Relaxed surfaces of SiO2 (P43212)

Miller indices refer to the conventional cell with roughly a = 7.4 Å, c = 8.6 Å. A slab's termination, or an adsorbate's site, needn't be the most stable one. Unless it was free, the lattice is the bulk crystal's, which may come from another functional.

A (113) slab (120 O and 60 Si atoms), relaxed in r2SCAN with the first 62 atoms held:
180
Lattice="10.6459 0 0 5.3229 18.1573 0 0 0 26.598" pbc="T T F"
O 7.627 4.05 11.031
O 9.392 5.961 11.042
Si 10.646 6.966 10.968
O 10.274 8.374 11.65
O 10.632 10.974 11.726
O 12.465 12.811 11.706
O 10.66 1.76 11.799
O 1.69 3.749 11.767
O 11.9 6.354 11.769
O 5.695 2.484 11.95
Si 2.366 5.203 11.913
Si 8.28 5.211 11.927
Si 9.551 9.795 11.884
Si 9.741 0.46 12.032
Si 13.603 13.867 12.138
O 11.018 16.594 12.115
Si 4.228 9.282 12.18
Si 7.688 13.875 12.151
O 5.309 8.104 12.339
O 6.577 12.723 12.295
O 7.013 15.328 12.297
O 5.337 17.318 12.265
O 7.142 6.267 12.359
O 4.951 10.703 12.415
O 4.069 13.117 13.023
O 12.95 15.028 13.033
Si 5.323 12.112 13.096
O 8.956 4.537 13.224
O 3.019 9.078 13.223
Si 6.418 16.541 13.165
O 8.827 0.738 13.326
Si 6.228 7.198 13.299
O 8.827 13.659 13.272
O 3.019 5.318 13.375
O 8.956 9.859 13.374
Si 11.741 16.013 13.433
Si 5.323 2.284 13.502
O 4.069 1.28 13.575
O 7.627 17.526 13.565
O 4.951 3.693 14.183
O 7.142 8.13 14.239
O 6.577 1.673 14.303
O 5.309 6.292 14.259
O 10.66 15.235 14.333
O 12.336 17.225 14.301
Si 7.688 0.522 14.447
Si 4.228 5.114 14.418
Si 2.957 0.529 14.46
O 5.695 15.96 14.483
O 5.695 11.912 14.648
Si 9.741 13.936 14.566
Si 9.551 4.601 14.714
Si 8.28 9.186 14.671
Si 13.011 9.193 14.685
O 11.9 8.042 14.829
O 12.336 10.647 14.831
O 10.66 12.637 14.799
O 1.819 1.585 14.893
O 10.632 3.423 14.872
O 10.274 6.022 14.948
O 9.392 8.436 15.556
O 7.627 10.347 15.567
O 11.65 3.899 7.142
O 10.442 8.065 7.122
O 7.048 15.34 7.058
O 5.625 8.363 7.264
O 12.472 6.457 7.359
O 5.13 17.071 7.508
O 10.561 1.589 7.602
Si 2.073 4.917 7.598
O 6.103 12.681 7.574
Si 8.964 8.084 7.727
Si 9.748 0.283 7.77
O 7.874 6.971 7.76
O 9.035 3.848 7.941
Si 7.001 13.968 7.954
Si 10.404 3.208 8.11
Si 11.752 7.725 8.084
O 8.246 0.241 8.169
O 3.569 1.052 8.176
O 14.197 14.727 8.199
Si 6.395 16.312 8.205
O 3.414 4.58 8.289
Si 6.245 7.461 8.333
O 8.55 13.668 8.307
O 12.824 8.848 8.4
O 8.654 9.477 8.406
O 4.074 10.707 8.366
Si 5.318 11.703 8.678
O 5.407 6.202 8.94
O 6.039 14.894 9.142
O 7.159 17.336 9.112
Si 2.993 9.955 9.321
O 6.536 10.872 9.298
Si 3.004 0.4 9.44
O 10.981 7.186 9.398
Si 4.459 5.051 9.492
Si 4.268 14.277 9.467
O 11.149 3.208 9.569
Si 7.485 9.649 9.6
Si 9.49 13.883 9.639
Si 7.599 0.324 9.688
O 6.767 8.225 9.725
O 10.614 12.736 9.744
O 7.012 1.789 9.829
O 5.32 3.757 9.769
O 12.493 10.968 9.819
O 4.751 12.736 9.772
O 10.182 15.318 9.842
O 11.865 17.307 9.79
O 2.22 1.397 10.512
O 9.323 17.732 10.476
Si 6.442 3.034 10.644
O 3.66 9.254 10.634
Si 10.558 16.737 10.56
O 8.87 0.148 10.687
O 3.498 5.46 10.741
O 8.36 13.66 10.743
Si 11.554 11.884 10.752
Si 1.135 2.496 10.888
O 8.312 10.016 10.906
O 14.334 14.677 10.928
Si 10.635 7.443 15.587
Si 11.77 11.887 15.707
Si 0.912 2.498 15.827
O 8.337 4.398 15.811
O 3.524 8.892 15.773
O 3.626 0.109 15.929
O 8.339 0.665 15.912
O 3.56 5.264 15.887
O 8.849 14.166 15.907
Si 6.385 11.3 15.976
Si 5.291 15.734 16.033
O 12.947 12.88 16.081
O 14.767 14.672 16.096
O 5.306 2.067 16.292
O 1.944 3.335 16.748
O 15.579 17.168 16.685
O 10.628 1.622 16.792
O 6.922 12.545 16.827
O 6.611 15.205 16.825
Si 4.814 0.619 16.939
O 5.286 10.494 16.879
Si 7.613 13.976 16.941
Si 9.554 0.428 16.951
O 11.057 11.197 16.98
O 12.42 15.275 16.963
O 11.071 7.279 17.132
Si 4.419 9.165 17.068
Si 13.582 14.049 17.073
O 11.029 17.462 17.149
Si 2.966 4.488 17.176
O 5.432 7.924 17.309
Si 7.971 4.662 17.37
O 7.248 6.103 17.57
Si 5.413 2.825 17.743
O 6.908 3.522 17.912
O 9.581 4.752 17.923
O 4.284 3.97 17.972
Si 11.745 16.276 17.988
O 2.097 5.478 18.126
Si 6.055 6.865 18.337
O 3.318 9.165 18.324
Si 11.457 6.392 18.407
O 8.334 14.032 18.425
O 9.008 0.509 18.464
O 4.881 1.408 18.455
Si 10.419 11.092 18.476
O 13.929 13.644 18.51
O 9.04 10.479 18.684
Si 9.871 14.023 18.742
O 10.539 15.431 18.786
O 10.075 5.641 19.007
Si 12.546 9.014 18.992
O 10.624 12.699 19.039
O 12.638 16.891 19.17
O 11.698 10.273 19.288
O 12.007 7.584 19.434
O 5.553 6.608 19.737
Si 13.692 17.973 19.817

A (310) slab (120 O and 60 Si atoms), relaxed in r2SCAN with the first 72 atoms held:
180
Lattice="8.6421 0 0 0 23.8049 0 0 0 25.8525" pbc="T T F"
Si 8.634 21.649 10.624
O 5.654 15.588 10.707
Si 6.474 14.204 10.771
Si 0.008 10.276 10.889
O 5.149 2.861 10.982
O 2.988 4.325 11.027
Si 2.161 7.951 10.95
O 0.89 8.935 11.027
O 3.051 12.383 11.133
O 0.413 20.171 11.094
O 3.908 20.159 11.119
Si 6.489 2.037 11.3
Si 0 18.639 11.355
O 5.591 13.049 11.465
O 7.814 14.444 11.621
O 1.747 6.568 11.661
O 6.895 6.593 11.673
O 3.431 8.602 11.692
O 2.574 0.548 11.799
O 6.068 0.573 11.811
O 7.752 22.344 11.78
O 3.493 16.502 11.851
O 1.27 17.898 12.007
Si 4.321 12.307 12.117
Si 2.168 5.104 12.172
O 7.372 18.563 12.339
O 7.31 2.817 12.445
O 4.735 10.775 12.378
O 8.229 10.787 12.353
O 5.212 22.011 12.445
O 0.828 4.28 12.49
Si 6.482 22.995 12.522
Si 4.329 20.67 12.583
Si 2.153 16.742 12.701
Si 4.313 9.297 12.848
O 1.333 15.358 12.765
Si 8.634 14.508 13.005
O 5.654 8.447 13.087
Si 6.474 7.063 13.151
Si 2.161 0.809 13.331
Si 0.008 3.135 13.27
O 0.89 1.793 13.407
O 5.149 19.525 13.362
O 2.988 20.988 13.407
O 3.051 5.242 13.513
O 0.413 13.03 13.474
O 3.908 13.018 13.499
Si 0 11.498 13.736
Si 6.489 18.701 13.681
O 5.591 5.907 13.846
O 7.814 7.303 14.001
O 1.747 23.232 14.041
O 3.431 1.461 14.072
O 6.895 23.257 14.054
O 3.493 9.361 14.232
O 7.752 15.203 14.161
O 2.574 17.212 14.179
O 6.068 17.236 14.192
O 1.27 10.756 14.387
Si 4.321 5.166 14.497
Si 2.168 21.768 14.552
O 8.229 3.646 14.734
O 7.372 11.421 14.72
O 4.735 3.633 14.759
O 5.212 14.87 14.826
O 7.31 19.48 14.826
Si 6.482 15.854 14.902
O 0.828 20.944 14.871
Si 4.329 13.529 14.963
O 1.333 8.217 15.145
Si 2.153 9.601 15.082
Si 4.313 2.156 15.228
O 2.394 19.553 6.013
O 1.974 8.047 6.719
O 7.003 20.674 6.885
O 6.899 4.141 7.314
Si 2.258 19.096 7.438
O 4.977 1.476 7.528
O 0.86 14.502 7.559
Si 6.036 2.826 7.839
O 0.383 6.069 7.795
O 5.2 12.456 7.841
O 7.347 1.772 7.889
Si 1.173 7.606 7.937
O 1.281 17.876 7.93
O 7.625 16.349 7.964
O 5.819 9.762 8.055
Si 8.166 4.812 8.223
Si 4.864 11.027 8.23
Si 6.581 21.215 8.242
O 5.638 22.696 8.222
Si 4.735 0.135 8.344
O 8.432 8.579 8.255
Si 8.167 14.887 8.42
O 0.482 3.524 8.61
O 4.838 3.595 8.708
O 3.04 19.577 8.742
Si 2.015 14.771 8.788
Si 0.122 17.198 8.766
Si 7.016 8.953 8.866
Si 8.577 2.047 8.954
O 3.46 10.782 9.042
O 2.359 13.245 8.964
O 5.616 20.239 9.179
O 1.209 1.105 9.333
O 6.254 7.611 9.345
O 7.169 13.973 9.255
O 3.292 15.661 9.252
O 7.785 21.665 9.279
O 3.525 0.045 9.367
O 2.125 7.593 9.365
O 0.733 15.711 9.532
O 7.403 5.158 9.621
Si 4.345 19.477 9.727
Si 2.44 11.843 9.753
O 4.622 17.872 9.896
O 8.151 18.025 9.948
O 0.943 11.331 10.049
O 7.269 9.99 10.119
O 7.635 1.875 10.235
Si 4.411 4.1 10.229
Si 6.404 6.27 10.192
Si 2.121 0.119 10.272
O 4.951 5.602 10.363
Si 4.257 16.401 10.424
O 1.377 22.501 10.396
Si 8.578 7.404 15.429
O 5.698 1.304 15.456
O 0.63 18.203 15.49
Si 0.09 19.705 15.624
O 3.314 21.93 15.617
Si 6.442 23.686 15.581
O 2.948 13.815 15.734
Si 2.083 17.535 15.66
O 5.264 12.474 15.803
O 3.83 5.78 15.905
O 0.301 5.933 15.956
Si 0.024 4.328 16.125
Si 6.761 11.962 16.099
O 3.082 18.647 16.231
O 5.054 8.094 16.32
O 1.933 16.194 16.508
O 6.446 16.212 16.488
O 5.53 22.7 16.519
O 7.846 23.759 16.485
O 3.464 2.139 16.574
O 7.613 8.144 16.6
O 2.848 9.832 16.597
O 1.295 3.566 16.673
O 7.781 13.023 16.811
O 6.68 10.56 16.888
Si 4.256 21.758 16.899
Si 2.695 14.852 16.987
O 7.361 4.228 17.11
Si 4.443 6.607 17.086
Si 6.336 9.034 17.064
O 0.517 20.21 17.145
O 4.803 20.281 17.242
Si 3.846 8.918 17.432
Si 0.414 23.67 17.509
O 1.317 1.109 17.631
Si 2.26 2.59 17.611
Si 0.543 12.778 17.622
O 4.111 15.226 17.597
Si 3.845 18.993 17.63
O 1.498 14.043 17.797
O 5.602 5.929 17.922
O 3.304 7.456 17.889
Si 5.494 16.199 17.915
O 0.879 11.349 18.011
Si 1.715 20.979 18.014
O 3.026 22.033 17.964
O 4.704 17.735 18.058
O 5.181 9.303 18.293
O 0.655 22.329 18.324
Si 6.579 4.709 18.415
O 2.578 19.664 18.539
O 2.682 3.131 18.967
O 6.295 15.758 19.133
O 6.715 4.252 19.839

A (112) slab (96 O and 48 Si atoms), relaxed in r2SCAN with the first 46 atoms held:
144
Lattice="10.6459 0 0 0 13.712 0 0 0 27.4999" pbc="T T F"
O 0.014 3.91 11.603
O 5.695 4.649 11.617
O 3.019 11.365 11.65
O 8.956 12.161 11.655
Si 9.741 2.676 12.073
Si 6.228 9.532 12.073
O 5.695 0.702 12.528
O 0.014 1.442 12.542
O 8.956 6.903 12.49
O 3.019 7.698 12.495
O 7.142 10.621 12.824
O 1.69 13.204 12.941
Si 2.366 11.748 13.066
Si 8.28 11.738 13.054
Si 5.323 4.74 13.18
O 5.309 8.819 13.184
O 8.827 3.187 13.293
O 4.069 3.766 13.438
O 1.254 10.644 13.42
Si 1.095 0.844 13.57
O 4.951 6.25 13.589
Si 4.228 7.69 13.557
O 7.627 13.045 13.72
O 2.304 1.886 13.78
Si 6.418 0.375 13.93
Si 9.551 7.241 13.943
O 10.274 8.681 13.91
O 6.577 4.287 14.08
O 9.392 11.165 14.062
O 3.504 11.743 14.207
O 10.632 6.112 14.316
Si 0 10.191 14.32
Si 2.957 3.192 14.446
Si 7.688 3.182 14.434
O 7.013 1.727 14.559
O 1.819 4.31 14.676
O 0.372 0.517 14.972
O 8.342 7.233 15.005
O 3.633 8.028 15.01
O 5.337 13.489 14.958
Si 0.905 5.399 15.427
Si 4.418 12.255 15.427
O 3.633 2.77 15.845
O 8.342 3.565 15.849
O 0.372 10.281 15.883
O 5.337 11.021 15.896
O 2.286 4.746 6.826
O 7.35 10.124 6.921
O 2.772 10.136 7.021
O 0.132 3.044 7.229
O 0.155 0.442 7.702
O 3.615 7.731 7.733
Si 10.02 1.808 7.77
Si 1.613 3.79 7.797
Si 2.455 8.803 7.836
Si 3.46 11.298 7.991
O 5.092 11.375 7.952
O 2.274 12.475 8.06
Si 6.556 10.314 8.203
O 8.546 1.895 8.343
O 2.473 2.459 8.39
O 0.991 8.666 8.443
O 5.783 8.838 8.78
Si 0.966 13.196 8.803
Si 4.791 7.569 8.952
O 0.926 4.412 9.183
O 5.476 6.083 9.2
O 3.297 10.573 9.439
O 10.334 12.375 9.392
O 6.85 3.667 9.505
O 7.707 11.05 9.453
Si 7.64 2.262 9.71
O 1.618 0.507 9.892
Si 2.638 1.813 9.861
O 9.413 7.684 9.923
Si 0.053 8.656 9.866
O 6.636 1.043 10.046
O 3.682 7.627 10.146
Si 9.164 11.425 10.137
Si 6.362 5.088 10.185
O 10.119 10.089 10.295
O 4.106 1.371 10.365
O 7.684 5.928 10.505
O 4.977 12.694 10.548
Si 4.208 11.27 10.633
Si 1.32 4.267 10.725
O 8.778 2.265 10.846
Si 5.355 0.522 10.917
O 2.255 2.959 10.936
O 1.145 8.082 10.883
O 5.311 10.195 10.974
Si 2.463 7.19 11.113
Si 8.311 7.291 11.065
O 2.094 5.62 11.184
O 7.193 8.439 11.332
O 1.87 6.492 16.168
O 7.417 9.311 16.316
Si 2.988 7.64 16.435
Si 7.786 7.741 16.387
O 10.634 4.735 16.526
Si 0.032 0.696 16.583
O 6.468 6.849 16.617
O 7.577 11.972 16.564
O 3.455 12.665 16.654
Si 6.643 10.664 16.775
Si 9.531 3.661 16.867
O 10.3 2.237 16.952
O 2.361 9.003 16.995
O 9.429 13.56 17.135
O 4.796 4.842 17.205
Si 1.039 9.843 17.315
Si 3.841 3.506 17.363
O 9.005 7.304 17.354
O 1.313 0.176 17.454
O 6.941 0.712 17.608
Si 5.376 6.275 17.634
O 4.09 7.247 17.577
Si 7.961 13.118 17.639
Si 2.317 12.669 17.79
O 2.384 3.881 18.047
O 1.527 11.263 17.995
O 5.011 2.556 18.108
O 8.62 4.357 18.061
O 0.154 8.848 18.3
O 6.249 10.519 18.317
Si 10.114 7.362 18.548
Si 6.289 1.735 18.697
O 0.46 6.093 18.72
O 6.314 6.264 19.057
O 7.796 12.472 19.11
O 3.223 13.036 19.157
Si 1.233 4.617 19.297
O 7.597 2.455 19.44
Si 8.783 3.633 19.509
O 10.415 3.556 19.548
Si 7.778 6.128 19.664
Si 6.936 11.141 19.703
Si 4.697 13.123 19.73
O 5.477 0.777 19.798
O 8.937 7.2 19.767
O 5.455 11.886 20.271
O 8.095 4.795 20.479
O 2.027 4.806 20.579
O 7.609 10.185 20.674

A (212) slab (96 O and 48 Si atoms), relaxed in r2SCAN with the first 54 atoms held:
144
Lattice="11.4609 0 0 -4.9444 16.09 0 0 0 24.2927" pbc="T T F"
O 1.639 6.463 9.87
Si 3.229 6.5 10.086
O 4.251 10.54 10.139
Si 0.145 6.98 10.174
O 3.702 8.014 10.371
O 1.63 2.663 10.64
Si 7.319 0.792 10.71
O -0.901 3.413 10.722
O -3.087 12.168 10.721
Si 0.306 14.481 10.65
O 8.366 4.853 10.75
O 1.516 15.524 10.839
Si 7.493 8.534 11.093
Si 4.408 9.261 11.102
O 4.326 12.98 11.147
O 3.6 5.543 11.326
O 0.774 13.076 11.279
O 5.963 8.955 11.376
O -1.014 15.015 11.396
Si 0.309 2.754 11.553
O 8.476 9.682 11.635
Si 0.47 11.522 11.552
O -0.054 7.26 11.748
O 7.825 7.175 11.884
Si -2.614 11.219 11.935
O -0.158 1.284 12.008
O 6.113 5.168 12.001
Si 7.668 5.579 12.005
O -1.024 11.334 12.121
O 7.75 1.299 12.171
O 5.624 14.901 12.346
Si 4.583 5.039 12.491
O 3.71 9.544 12.523
O -3.306 15.509 12.526
Si 4.757 13.564 12.578
O 1.508 10.996 12.658
Si -1.715 15.546 12.742
O 4.251 3.496 12.794
O 0.669 3.649 12.84
Si -4.799 16.026 12.829
O 3.702 0.97 13.027
Si 0.306 7.437 13.306
O -3.315 11.709 13.296
O 8.374 5.124 13.377
Si 2.374 9.838 13.366
O 5.616 12.459 13.378
O 3.421 13.899 13.406
O 1.516 8.48 13.495
Si 7.493 1.49 13.749
Si 4.408 2.217 13.757
O 4.326 5.936 13.802
O 0.774 6.033 13.935
Si 0.47 4.478 14.207
O 8.476 2.638 14.291
O -0.77 13.811 6.92
O -4.515 15.078 7.097
O 6.015 6.4 7.405
O 1.741 14.373 7.403
Si -1.225 12.437 7.72
Si 0.199 14.941 7.721
O 4.117 15.35 7.725
O 5.14 0.499 7.801
O 1.87 9.632 7.954
O -0.362 11.173 7.985
Si 3.195 14.112 7.951
O 5.521 3.602 8.07
O -2.768 12.212 8.067
O 10.271 1.63 8.408
O 0.814 3.174 8.43
O 9.556 3.987 8.446
Si 5.289 5.233 8.388
O 8.464 6.24 8.359
Si -4.084 15.41 8.533
Si 5.151 2.071 8.666
Si 7.019 6.847 8.668
O 3.656 12.801 8.673
O 1.732 0.678 8.803
O 3.787 5.696 8.751
Si 9.813 0.192 8.882
Si 0.648 9.807 8.85
O 3.594 2.353 8.992
Si -0.728 3.063 9.006
Si 1.973 2.209 9.136
O -0.137 14.254 9.136
O 6.193 12.277 9.291
Si 9.18 5.241 9.388
O -0.133 8.407 9.374
Si -3.687 12.737 9.356
O -3.281 14.275 9.398
O 7.374 8.239 9.453
O 6.2 5.797 9.643
O 6.053 15.506 9.577
O 6.276 1.776 9.831
O -0.871 5.87 9.751
Si 4.667 12.078 9.843
O 8.624 0.415 9.929
O 0.721 10.686 10.223
O -1.377 14.49 13.91
O 5.967 1.977 14.04
Si 6.794 11.712 14.16
O 0.47 0.531 14.347
O -0.93 7.906 14.304
O -0.802 10.458 14.447
O 7.749 0.092 14.5
O 6.299 10.234 14.463
Si 8.86 4.183 14.587
O 6.256 7.498 14.618
O 1.092 14.044 14.595
Si 2.572 14.586 14.601
O -1.007 4.259 14.778
O 2.925 10.341 14.8
Si 5.088 6.473 15.11
O 3.602 2.374 15.197
Si -1.566 9.167 15.154
Si 6.678 8.903 15.335
O 8.308 8.903 15.265
Si -0.449 14.257 15.285
O 1.454 3.851 15.368
O 6.961 12.637 15.508
Si 2.138 2.49 15.706
O 5.717 5.128 15.792
Si 0.671 0.008 15.862
Si -0.406 11.134 15.911
O -0.779 12.701 15.866
O 8.209 4.607 15.999
O 3.32 14.131 16.033
O 5.77 15.253 15.96
O 4.078 7.176 16.096
O -0.545 15.463 16.234
Si 2.602 10.41 16.382
Si 6.622 13.89 16.437
O 1.335 1.39 16.508
O 1.102 10.964 16.49
O -1.204 9.849 16.643
O -3.494 14.826 16.596
Si 6.768 4.327 16.68
O 5.825 9.026 16.687
Si 4.056 13.072 16.895
O 3.507 11.653 17.052
O 3.124 9.19 17.223
Si 4.482 8.194 17.373
O 5.501 13.313 17.517
O 6.494 3.325 17.772
O 4.765 7.567 18.73

A (203) slab (120 O and 60 Si atoms), relaxed in r2SCAN with the first 112 atoms held:
180
Lattice="7.5278 0 0 0 28.4385 0 0 0 29.6057" pbc="T T F"
O 0.435 6.139 11.172
O 7.093 13.251 11.17
O 6.651 18.146 11.302
O 6.504 2.359 11.423
O 0.877 10.965 11.356
O 4.641 22.951 11.387
O 0.94 23.569 11.435
O 5.978 20.694 11.472
O 3.329 20.665 11.573
O 1.549 27.672 11.572
O 2.868 6.648 11.94
O 4.66 13.859 11.862
Si 3.124 14.299 12.046
Si 4.662 21.463 11.994
O 6.588 15.655 12.051
O 1.023 8.503 12.162
Si 6.211 14.098 12.21
Si 1.317 6.921 12.261
Si 4.404 6.711 12.412
Si 2.865 27.976 12.452
Si 0.64 9.997 12.618
Si 6.629 17.171 12.579
Si 2.447 2.609 12.821
Si 5.081 9.787 12.769
O 4.787 8.205 12.868
O 2.824 1.053 12.98
Si 6.888 2.409 12.984
Si 0.899 23.683 13.036
O 6.631 10.06 13.09
O 0.896 2.848 13.169
O 0.435 17.37 13.459
O 5.313 17.474 13.458
O 7.093 24.481 13.458
O 6.651 0.938 13.589
O 2.74 14.348 13.608
O 4.704 21.577 13.595
O 0.877 22.196 13.644
O 2.215 24.453 13.558
O 4.641 5.742 13.674
O 0.94 6.361 13.723
O 6.504 13.589 13.711
O 2.887 27 13.729
O 5.978 3.485 13.76
O 3.329 3.457 13.86
O 1.549 10.464 13.86
O 4.198 10.568 13.859
O 4.66 25.09 14.149
O 2.868 17.878 14.228
Si 4.662 4.255 14.282
Si 3.124 25.529 14.334
O 6.588 26.885 14.338
O 1.023 19.733 14.45
Si 1.317 18.151 14.549
Si 6.211 25.329 14.497
Si 2.865 10.767 14.739
Si 4.404 17.941 14.7
Si 0.64 21.227 14.906
Si 6.629 28.401 14.867
Si 2.447 13.84 15.108
Si 5.081 21.017 15.057
O 4.787 19.435 15.156
Si 0.899 6.475 15.324
O 2.824 12.283 15.267
Si 6.888 13.639 15.272
O 6.631 21.29 15.378
O 0.896 14.079 15.456
O 0.435 0.161 15.747
O 5.313 0.266 15.746
O 7.093 7.273 15.746
O 2.215 7.244 15.846
O 4.704 4.369 15.883
O 0.877 4.987 15.931
O 6.651 12.168 15.877
O 2.74 25.579 15.895
O 2.887 9.792 16.016
O 5.978 14.716 16.047
O 4.641 16.973 15.962
O 0.94 17.591 16.01
O 6.504 24.82 15.998
O 3.329 14.687 16.148
O 1.549 21.694 16.147
O 4.198 21.799 16.146
O 4.66 7.882 16.437
O 2.868 0.67 16.515
Si 3.124 8.321 16.621
O 6.588 9.677 16.626
Si 4.662 15.485 16.57
O 1.023 2.525 16.738
Si 1.317 0.943 16.837
Si 6.211 8.12 16.785
Si 4.404 0.733 16.987
Si 2.865 21.998 17.027
Si 0.64 4.019 17.193
Si 6.629 11.193 17.154
Si 5.081 3.809 17.344
O 4.787 2.227 17.443
Si 2.447 25.07 17.396
Si 0.899 17.705 17.611
O 2.824 23.513 17.555
Si 6.888 24.87 17.559
O 6.631 4.082 17.666
O 0.896 25.309 17.744
O 5.313 11.496 18.033
O 7.093 18.503 18.033
O 2.215 18.475 18.134
O 2.74 8.371 18.183
O 4.704 15.599 18.17
O 0.877 16.218 18.219
O 4.641 28.203 18.249
O 2.887 21.022 18.304
O 4.198 4.591 18.434
O 3.329 25.918 18.435
O 0.962 0.765 6.939
Si 0.779 0.978 8.467
O 7.357 2.229 8.915
O 0.384 23.274 8.86
O 6.636 7.122 9.059
O 1.021 12.403 9.093
O 6.283 19.521 9.052
O 2.298 1.425 9.163
O 0.274 28.174 9.371
O 4.782 2.494 9.493
O 2.85 23.924 9.749
O 6.484 4.5 9.804
O 5.088 25.397 9.778
Si 6.346 2.932 9.91
Si 1.225 24.092 9.917
O 0.95 25.7 9.933
Si 3.314 2.264 9.953
Si 3.187 16.65 10.036
Si 6.623 6.078 10.226
Si 6.735 19.59 10.536
Si 0.447 27.084 10.533
Si 4.136 24.293 10.612
Si 0.906 12.462 10.665
O 2.822 18.198 10.679
O 0.833 20.047 10.794
Si 2.307 19.635 10.985
Si 5.007 26.502 11.031
O 5.333 6.268 11.219
O 2.842 3.011 11.271
O 2.193 13.213 11.346
O 6.539 26.932 11.312
O 2.935 15.789 11.402
O 4.151 27.886 11.397
O 4.008 25.434 11.81
O 0.244 13.735 17.796
O 0.387 11.283 18.208
O 6.699 23.38 18.204
O 6.606 7.719 18.335
O 2.775 12.236 18.294
O 5.957 25.956 18.259
O 1.569 4.462 18.387
Si 1.243 12.666 18.575
Si 6.071 19.533 18.62
O 4.597 19.121 18.812
O 6.586 20.97 18.926
Si 4.669 26.706 18.941
Si 0.372 14.876 18.994
Si 4.211 12.085 19.072
Si 2.971 19.578 19.069
Si 2.859 4.652 19.379
Si 6.951 22.518 19.569
Si 2.582 7.798 19.696
Si 7.077 8.466 19.653
O 4.714 13.468 19.673
Si 4.989 15.076 19.689
O 2.721 6.23 19.801
O 1.324 13.771 19.827
O 6.614 15.244 19.856
O 1.018 8.236 20.113
O 4.038 10.994 20.234
O 6.062 9.305 20.443
O 2.872 3.607 20.547
O 4.785 26.765 20.512
O 2.519 19.647 20.554
O 3.593 8.501 20.691
O 4.148 15.894 20.746
Si 4.543 9.752 21.139
O 4.725 9.965 22.667

A (102) slab (72 O and 36 Si atoms), relaxed in r2SCAN with the first 42 atoms held:
108
Lattice="7.5278 0 0 0 17.3596 0 0 0 26.8414" pbc="T T F"
Si 6.629 4.335 10.898
O 1.549 14.878 11.284
O 6.504 0.636 11.548
O 2.74 1.402 11.546
O 0.435 4.416 11.797
O 5.313 4.52 11.81
Si 0.899 10.731 12.209
Si 2.865 15.063 12.196
O 4.704 8.569 12.486
O 2.868 4.819 12.626
O 0.877 9.176 12.616
O 7.093 11.466 12.733
O 2.215 11.425 12.829
O 2.824 16.495 12.919
Si 2.447 0.7 12.967
Si 1.317 5.048 12.98
Si 6.888 0.48 13.102
Si 4.404 4.82 13.102
O 1.023 6.629 13.091
O 0.896 0.891 13.343
O 2.887 13.928 13.333
O 4.66 11.978 13.499
O 6.651 16.301 13.508
Si 0.64 8.05 13.739
Si 3.124 12.389 13.739
O 4.787 6.241 13.751
Si 5.081 7.821 13.861
Si 6.211 12.169 13.875
O 6.588 13.733 13.922
O 5.978 1.445 14.013
O 3.329 1.403 14.109
O 4.641 3.693 14.225
O 6.631 8.05 14.216
O 0.94 4.3 14.355
Si 4.662 2.139 14.632
Si 6.629 15.166 14.646
O 1.549 8.349 15.032
O 4.198 8.453 15.044
O 6.504 11.467 15.295
O 2.74 12.233 15.293
O 5.313 15.351 15.557
Si 2.865 8.534 15.943
O 1.04 17.131 6.941
O 6.568 7.388 7.915
O 0.411 10.889 8.031
Si 2.837 4.007 8.236
Si 0.811 17.095 8.521
O 7.128 0.719 8.975
O 2.889 11.264 9.035
O 5.047 12.888 9.103
O 0.419 15.623 9.071
O 2.98 5.424 9.211
Si 1.281 11.508 9.217
O 2.179 0.255 9.265
O 2.785 2.876 9.391
Si 6.984 7.033 9.379
O 1.056 13.102 9.413
O 4.649 1.084 9.739
Si 2.578 6.853 9.7
O 1.095 7.294 9.699
O 6.726 5.472 9.766
Si 4.248 11.602 9.806
Si 3.085 1.369 9.973
Si 6.199 1.324 10.121
Si 0.507 14.428 10.138
O 6.521 2.909 10.187
O 3.655 7.846 10.222
O 4.918 10.166 10.232
O 6.287 7.921 10.56
O 0.908 10.768 10.618
Si 5.028 13.749 10.555
O 6.572 14.154 10.811
Si 4.929 8.7 10.88
O 4.174 12.476 11.196
O 4.151 14.995 11.153
O 0.41 0.393 15.645
O 0.387 15.233 15.689
Si 1.165 4.169 15.961
O 2.808 16.075 16.03
O 4.672 2.101 16.224
O 2.524 4.948 16.281
Si 1.264 16.48 16.286
O 1.154 2.703 16.61
O 7.418 5.023 16.619
O 2.757 9.96 16.655
Si 2.435 11.545 16.72
Si 4.271 15.801 16.703
Si 6.849 11.5 16.869
Si 0.484 1.267 17.035
O 4.859 5.575 17.142
Si 6.342 6.016 17.141
O 2.962 7.397 17.075
O 0.885 11.785 17.102
O 4.82 17.126 17.428
Si 3.221 5.836 17.463
O 6.549 9.993 17.451
Si 5.045 1.361 17.624
O 6.744 7.445 17.63
O 5.942 12.614 17.576
O 1.283 17.341 17.738
O 6.653 1.605 17.806
O 4.183 14.606 17.771
O 3.364 12.151 17.866
Si 4.575 13.133 18.32
Si 6.601 8.862 18.605
O 4.175 1.98 18.81
O 2.804 5.481 18.927
O 4.804 13.098 19.9
